Relaxed point defects in HgCd2Te3 (Cc)

Each is one defect in a periodic cell, named by the atoms that it adds and removes. Nearby atoms may have rearranged, and its site needn't be the most stable one. Unless it was free, the lattice is the bulk crystal's, which may come from another functional.

One interstitial O atom (Cd16Hg8OTe24, charge -2), relaxed in r2SCAN+rVV10:
49
Lattice="-6.6579 -6.9147 7.5303 -6.6579 6.9147 7.5303 -9.311 -6.9147 -7.5294" pbc="T T T"
Hg -10.771 -8.147 -3.793
Te -8.095 -3.344 -2.954
Te -11.965 -5.76 -2.828
Cd -7.686 -3.964 -0.201
Hg -12.078 -5.769 0.022
Cd -3.996 -1.094 0.038
Hg -15.732 -12.678 0.114
Cd -16.035 -7.996 0.092
Cd -16.037 -3.524 0.104
Cd -11.872 -1.08 0.126
Te -9.157 -1.417 0.817
Te -13.335 -8.114 0.921
Te -13.328 -3.409 0.906
Te -1.311 -1.112 0.909
Te -9.475 -5.772 1.105
Te -5.226 -3.352 1.113
Hg -9.26 -1.178 3.598
Cd -17.413 -10.312 3.727
Cd -17.244 -5.764 3.727
Cd -13.296 -3.529 3.723
Hg -13.366 -7.975 3.753
Cd -5.319 1.142 3.773
Cd -9.389 -5.774 3.911
Cd -5.314 -3.457 3.909
Cd -13.297 1.141 4.335
Te -14.74 -1.297 4.568
Te -10.453 1.162 4.587
Te -10.684 -8.126 4.748
Te -10.659 -3.405 4.746
Te -18.612 -8.006 4.813
Te -6.683 -5.761 4.792
Te -14.643 -5.73 4.813
Te -18.627 -3.538 4.826
Te -6.643 -1.142 4.781
Te -6.656 3.421 4.79
O -13.32 1.146 6.56
Cd -14.347 -0.668 7.318
Hg -11.082 1.146 7.381
Cd -10.651 -3.513 7.572
Cd -18.537 -3.522 7.673
Hg -14.92 -5.752 7.765
Te -7.966 -3.493 8.442
Te -15.831 -3.189 8.382
Te -12.065 -5.763 8.481
Te -8.158 1.152 8.473
Te -11.889 -1.259 8.649
Te -19.834 -5.765 8.76
Cd -15.914 -3.404 11.173
Hg -11.986 -1.171 11.466

One interstitial O atom (Cd16Hg8OTe24, charge -1, atomic moments summing to 0.7 μB), loosely relaxed in r2SCAN+rVV10:
49
Lattice="-6.6579 -6.9147 7.5303 -6.6579 6.9147 7.5303 -9.311 -6.9147 -7.5294" pbc="T T T"
Hg -10.769 -8.144 -3.772
Te -8.075 -3.339 -2.934
Te -11.966 -5.76 -2.826
Cd -7.673 -3.966 -0.201
Hg -12.063 -5.768 0.016
Cd -3.989 -1.068 0.027
Hg -15.742 -12.68 0.148
Cd -11.882 -1.111 0.149
Te -9.159 -1.419 0.823
Te -13.367 -8.091 0.922
Te -13.354 -3.434 0.915
Te -1.317 -1.113 0.927
Te -9.449 -5.774 1.09
Te -5.218 -3.347 1.093
Hg -9.252 -1.187 3.609
Cd -13.293 -3.538 3.73
Cd -17.403 -10.314 3.755
Hg -13.345 -7.962 3.753
Cd -17.309 -5.765 3.753
Cd -5.317 1.143 3.773
Cd -9.373 -5.77 3.908
Cd -5.315 -3.477 3.894
Cd -13.303 1.143 4.299
Te -14.731 -1.293 4.587
Te -10.452 1.161 4.576
Te -10.676 -8.117 4.738
Te -10.656 -3.412 4.737
Te -18.625 -8.018 4.832
Te -6.681 -5.756 4.819
Te -14.682 -5.735 4.786
Te -18.638 -3.526 4.844
Te -6.635 -1.152 4.758
Te -6.647 3.431 4.767
O -13.231 1.142 6.544
Cd -14.333 -0.672 7.321
Hg -11.03 1.144 7.39
Cd -10.638 -3.535 7.563
Cd -6.756 -1.098 7.586
Cd -6.749 3.407 7.599
Cd -18.549 -3.496 7.696
Hg -14.942 -5.755 7.755
Te -15.834 -3.19 8.381
Te -12.084 -5.76 8.477
Te -7.968 -3.495 8.464
Te -8.204 1.154 8.459
Te -11.88 -1.265 8.636
Te -19.824 -5.768 8.768
Cd -15.906 -3.397 11.175
Hg -11.992 -1.143 11.456

One interstitial O atom (Cd32Hg16OTe48), relaxed in r2SCAN+rVV10:
97
Lattice="-7.9844 -13.8294 0.0004 -7.9844 13.8294 0.0004 5.3313 0 -15.0601" pbc="T T T"
Hg -2.653 1.166 -15.051
Cd -2.634 -8.051 -15.04
Hg -6.644 -5.753 -15.049
Hg 1.354 -5.763 -15.042
Cd -2.658 -3.445 -15.033
Cd -6.631 -1.122 -15.035
Cd 1.31 -1.143 -15.003
Cd -6.622 3.438 -15.021
Cd 1.304 3.487 -15.016
Cd -2.665 5.774 -15.026
Cd -2.634 10.377 -15.037
Te -8.054 1.16 -14.195
Te -4.019 -10.323 -14.082
Te 0.023 -8.076 -14.109
Te -3.977 -5.756 -14.096
Te -0.001 -3.459 -14.09
Te -7.964 -3.432 -14.098
Te 3.977 -1.168 -14.091
Te -3.976 -1.141 -14.089
Te 0.006 1.169 -14.072
Te -3.969 3.472 -14.063
Te -0.009 5.789 -14.076
Te -3.977 8.086 -14.081
Cd -8.043 1.156 -11.385
Cd -3.993 -10.373 -11.263
Cd -3.989 -5.755 -11.284
Cd -7.973 -3.455 -11.282
Cd 0.012 -3.456 -11.278
Hg -3.966 -1.147 -11.255
Cd -0.02 1.161 -11.257
Hg -7.968 5.762 -11.285
Cd -3.996 8.068 -11.267
Hg -3.992 12.688 -11.261
Cd -3.949 3.462 -11.242
Hg -0.003 5.748 -11.249
Te -1.325 -5.76 -10.352
Te -5.381 1.163 -10.448
Te -5.312 -8.056 -10.332
Te -5.32 -3.456 -10.325
Te -1.312 -1.158 -10.313
Te -9.305 -1.144 -10.345
Te 2.648 1.162 -10.326
Te -9.316 3.452 -10.346
Te -1.316 3.454 -10.255
Te -5.31 5.761 -10.324
Te -1.331 8.079 -10.342
Te -5.323 10.372 -10.32
Hg -5.467 1.153 -7.654
Hg -5.32 -12.686 -7.498
Cd -5.351 -8.079 -7.521
Hg -9.307 -5.752 -7.521
Hg -1.314 -5.768 -7.534
Cd -5.321 -3.447 -7.507
Cd -9.338 -1.158 -7.529
Cd -1.361 -1.121 -7.49
Cd -9.328 3.473 -7.525
Cd -5.323 5.767 -7.51
Cd -5.35 10.412 -7.502
Cd -1.347 3.405 -7.403
Te -2.822 1.136 -6.704
Te -2.678 -8.057 -6.592
Te -6.647 -5.758 -6.57
Te -10.666 -3.451 -6.577
Te -2.658 -3.457 -6.581
Te -6.685 -1.16 -6.577
Te -10.637 1.158 -6.574
Te -6.681 3.479 -6.578
Te -2.659 5.764 -6.583
Te -6.641 8.078 -6.573
Te -6.65 -10.373 -6.531
Te 1.297 -1.132 -6.536
O -0.889 1.624 -3.995
Cd -2.974 1.151 -3.897
Cd -6.325 -10.149 -3.757
Cd -6.627 -5.785 -3.759
Cd -10.549 -3.496 -3.766
Cd -2.626 -3.455 -3.776
Hg -6.612 -1.16 -3.752
Cd -10.595 1.145 -3.763
Cd -6.668 3.484 -3.762
Hg -2.635 5.704 -3.777
Hg -10.487 5.9 -3.786
Cd -6.56 8.111 -3.765
Hg -6.531 12.597 -3.711
Te -7.468 -12.575 -2.774
Te -7.954 -8.078 -2.794
Te -3.971 -5.738 -2.806
Te -7.917 -3.475 -2.79
Te -11.842 -1.187 -2.79
Te -3.957 -1.182 -2.762
Te -7.938 1.155 -2.811
Te -11.718 3.539 -2.768
Te -4.04 3.485 -2.766
Te -7.88 5.825 -2.778
Te -3.917 8.06 -2.809
Te -7.966 10.359 -2.794
Hg -8.172 -12.658 -0.046
